Relaxed structures from a DFT study of the reaction Al(CH3)3(g) → Al(CH3)2* + CH3* (dissociative adsorption) at two neighbouring top atoms (bare C and bare C) on otherwise H-covered 4H-SiC(000-1)

They can include metastable forms and reference structures, such as a clean host or a free molecule. Learned potentials proposed many of the starting structures, and made any amorphous part.

A slab (AlC51H31Si48, net moment 1 μB), relaxed in r2SCAN+rVV10 with the first 36 atoms held:
131
Lattice="10.6518 0 0 -5.3259 9.2247 0 0 0 27.5" pbc="T T F"
H 3.551 0 6
H 8.877 0 6
H 0.888 1.538 6
H 6.213 1.538 6
H -1.775 3.075 6
H 3.551 3.075 6
H 0.888 4.612 6
H 6.213 4.612 6
H -1.775 6.15 6
H 3.551 6.15 6
H -4.438 7.687 6
H 0.888 7.687 6
Si 3.551 0 7.49
Si 8.877 0 7.49
Si 0.888 1.538 7.49
Si 6.213 1.538 7.49
Si -1.775 3.075 7.49
Si 3.551 3.075 7.49
Si 0.888 4.612 7.49
Si 6.213 4.612 7.49
Si -1.775 6.15 7.49
Si 3.551 6.15 7.49
Si -4.438 7.687 7.49
Si 0.888 7.687 7.49
C 0 0 8.117
C 5.326 0 8.117
C 2.663 1.538 8.117
C 7.989 1.538 8.117
C 0 3.075 8.117
C 5.326 3.075 8.117
C -2.663 4.612 8.117
C 2.663 4.612 8.117
C 0 6.15 8.117
C 5.326 6.15 8.117
C -2.663 7.687 8.117
C 2.663 7.687 8.117
Si 0 0 10.008
Si 2.663 1.536 10.01
Si 7.988 1.535 10.007
Si 0 3.075 10.007
Si 5.323 3.073 10.009
Si 2.662 4.61 10.009
Si 7.986 4.61 10.007
Si 0 6.148 10.007
Si 5.324 6.147 10.007
Si -2.663 7.688 10.008
Si 2.664 7.685 10.008
Si -0.002 9.224 10.009
C 3.551 0.001 10.649
C 8.878 0 10.644
C 0.887 1.54 10.642
C 6.215 1.537 10.642
C -1.775 3.075 10.64
C 3.55 3.077 10.646
C 0.888 4.613 10.645
C 6.212 4.612 10.645
C -1.776 6.15 10.638
C 3.552 6.149 10.645
C -4.439 7.687 10.64
C 0.89 7.688 10.639
Si 3.55 -0.001 12.543
Si 0.885 1.54 12.53
Si 6.209 1.534 12.529
Si 3.546 3.073 12.539
Si 8.872 3.07 12.525
Si 0.888 4.603 12.533
Si 6.205 4.607 12.534
Si -1.779 6.142 12.521
Si 3.55 6.139 12.534
Si 0.89 7.68 12.523
Si 6.207 7.682 12.523
Si 3.548 9.22 12.529
C 1.763 0 13.147
C -0.881 7.676 13.145
C 4.444 1.545 13.16
C 9.762 1.538 13.158
C 1.775 3.074 13.17
C 7.103 3.074 13.155
C -0.891 4.61 13.151
C 4.437 4.612 13.174
C 1.777 6.15 13.156
C -3.55 6.152 13.151
C 4.437 7.685 13.16
C 1.775 9.223 13.158
Si -0.881 4.617 15.045
Si -3.549 6.154 15.045
Si 1.765 0.008 15.052
Si 7.099 0.01 15.054
Si -0.88 1.546 15.054
Si 4.432 1.587 15.091
Si 1.816 3.084 15.091
Si 7.105 3.084 15.05
Si 4.426 4.583 15.094
Si 1.78 6.152 15.052
Si -0.878 7.683 15.051
Si 4.439 7.685 15.057
C 3.553 0.004 15.462
C 8.877 0.001 15.644
C 6.22 1.545 15.649
C -1.773 3.079 15.643
C 0.885 4.619 15.629
C 6.221 4.618 15.629
C -1.775 6.149 15.642
C -4.438 7.687 15.648
C 0.892 7.689 15.648
C 0.887 1.541 15.65
C 3.55 3.075 15.745
C 3.549 6.147 15.653
H 8.876 0.002 16.745
H 0.887 1.531 16.75
H 6.227 1.555 16.748
H -1.772 3.084 16.744
H 0.881 4.627 16.725
H 6.237 4.613 16.725
H -1.777 6.147 16.742
H -4.433 7.68 16.748
H 0.887 7.683 16.748
H 3.535 6.147 16.753
Al 3.534 2.923 17.843
H 4.519 0.439 18.047
H 2.748 0.412 18.071
C 3.631 0.975 18.392
H 0.931 3.277 18.405
H 6.099 3.374 18.464
H 1.824 4.783 18.616
H 5.169 4.882 18.557
C 1.901 3.692 18.699
C 5.121 3.798 18.715
H 3.647 0.979 19.488
H 2.005 3.483 19.771
H 4.977 3.644 19.79
